Relaxed structures: Si0.53125Ge0.46875/Si0.1875Ge0.78125Sn0.03125 on Si(001)

Each layer is strained to the substrate's lattice, and an alloy is one quasirandom cell.

Bulk Si0.1875Ge0.78125Sn0.03125, strained in its (001) plane (25 Ge, 6 Si and 1 Sn atoms), relaxed in r2SCAN+rVV10:
32
Lattice="7.682 0 0 0 7.682 0 0 0 11.5654" pbc="T T T"
Si 0.013 3.845 0.691
Ge 3.831 3.848 0.688
Ge 0.016 7.677 0.696
Ge 3.825 7.674 0.692
Ge 5.79 3.917 2.066
Ge 5.759 7.608 2.103
Ge 1.924 0.011 2.186
Ge 1.898 3.83 2.152
Sn 5.74 1.935 3.644
Ge 5.765 5.749 3.608
Ge 1.917 5.754 3.625
Ge 1.943 1.929 3.66
Ge 3.849 5.734 5.082
Ge 7.673 5.739 5.088
Ge 0.079 1.943 5.173
Si 3.758 1.945 5.17
Ge 3.856 0.009 6.538
Si 3.829 3.832 6.516
Si 0.008 3.856 6.535
Ge 7.663 7.667 6.559
Ge 5.757 3.811 7.924
Ge 1.922 3.857 7.922
Si 5.76 0.026 7.978
Ge 1.919 7.67 7.975
Ge 1.916 1.935 9.387
Si 5.767 1.908 9.367
Ge 1.92 5.75 9.387
Ge 5.763 5.774 9.365
Ge 3.872 1.921 10.801
Ge 7.652 1.948 10.825
Ge 0.013 5.733 10.832
Ge 3.831 5.76 10.809

A superlattice of the two layers (59 Ge, 35 Si and 2 Sn atoms), relaxed in r2SCAN:
96
Lattice="7.682 0 0 0 7.682 0 0 0 34.1373" pbc="T T T"
Si 3.794 3.846 0.726
Si 3.794 7.676 0.724
Ge 0.041 3.86 0.762
Ge 0.042 7.663 0.76
Ge 5.723 0 2.134
Ge 5.719 3.84 2.13
Si 1.956 3.864 2.156
Si 1.953 7.657 2.16
Si 1.956 1.923 3.48
Si 5.724 1.923 3.534
Si 1.918 5.758 3.522
Si 5.762 5.757 3.534
Ge 0.014 1.945 4.87
Si 3.824 1.921 4.9
Si 0.005 5.736 4.872
Ge 3.834 5.762 4.929
Si 3.813 0.034 6.286
Si 3.815 3.808 6.285
Si 0.026 3.868 6.279
Ge 0.026 7.652 6.281
Si 1.948 0.001 7.675
Ge 5.73 0.003 7.679
Si 1.924 3.841 7.652
Ge 5.758 3.839 7.655
Ge 1.905 1.925 9.064
Ge 5.78 1.926 9.124
Ge 1.965 5.758 9.064
Ge 5.716 5.757 9.123
Si 0.017 1.921 10.49
Ge 3.827 1.925 10.549
Ge 0.016 5.761 10.494
Si 3.822 5.757 10.549
Ge 0.031 0.035 11.909
Ge 0.03 3.807 11.911
Si 3.815 3.867 11.923
Si 3.816 7.656 11.922
Si 1.942 0.008 13.315
Si 1.945 3.832 13.314
Ge 5.739 3.841 13.324
Ge 5.744 7.681 13.328
Si 1.893 5.76 14.638
Si 1.957 1.922 14.679
Si 5.731 1.923 14.727
Si 5.795 5.758 14.727
Ge 3.808 5.763 16.032
Ge 0.016 1.945 16.077
Si 3.831 1.92 16.083
Si 0.041 5.739 16.064
Ge 3.813 0.006 17.485
Ge 3.812 3.836 17.477
Si 0.039 3.876 17.472
Ge 0.034 7.647 17.483
Ge 5.795 3.921 18.829
Ge 5.763 7.605 18.876
Ge 1.925 0.004 18.991
Ge 1.899 3.84 18.96
Sn 5.746 1.939 20.415
Ge 5.763 5.747 20.382
Ge 1.921 5.756 20.43
Ge 1.938 1.929 20.453
Si 3.764 1.946 21.948
Ge 3.857 5.734 21.873
Ge 7.666 5.738 21.872
Ge 0.075 1.943 21.961
Ge 3.86 0.013 23.322
Si 3.832 3.829 23.299
Si 0.005 3.856 23.318
Ge 7.659 7.666 23.344
Ge 5.758 3.81 24.707
Ge 1.921 3.857 24.701
Si 5.76 0.027 24.763
Ge 1.918 7.671 24.757
Si 5.769 1.909 26.147
Ge 5.765 5.773 26.146
Ge 1.914 1.937 26.17
Ge 1.918 5.748 26.171
Ge 3.875 1.923 27.577
Ge 7.648 1.95 27.609
Ge 0.009 5.731 27.619
Ge 3.834 5.757 27.588
Si 0.007 3.842 29.047
Ge 3.838 3.846 29.032
Ge 0.012 7.68 29.045
Ge 3.829 7.675 29.027
Ge 5.784 3.913 30.432
Ge 1.93 0.015 30.517
Ge 1.904 3.826 30.488
Ge 5.752 7.609 30.451
Ge 1.921 5.755 31.943
Ge 1.955 1.927 31.996
Sn 5.721 1.925 32.013
Ge 5.758 5.757 31.965
Ge 0.008 5.761 33.409
Ge 3.828 5.757 33.43
Ge 0.091 1.92 33.495
Si 3.737 1.924 33.549
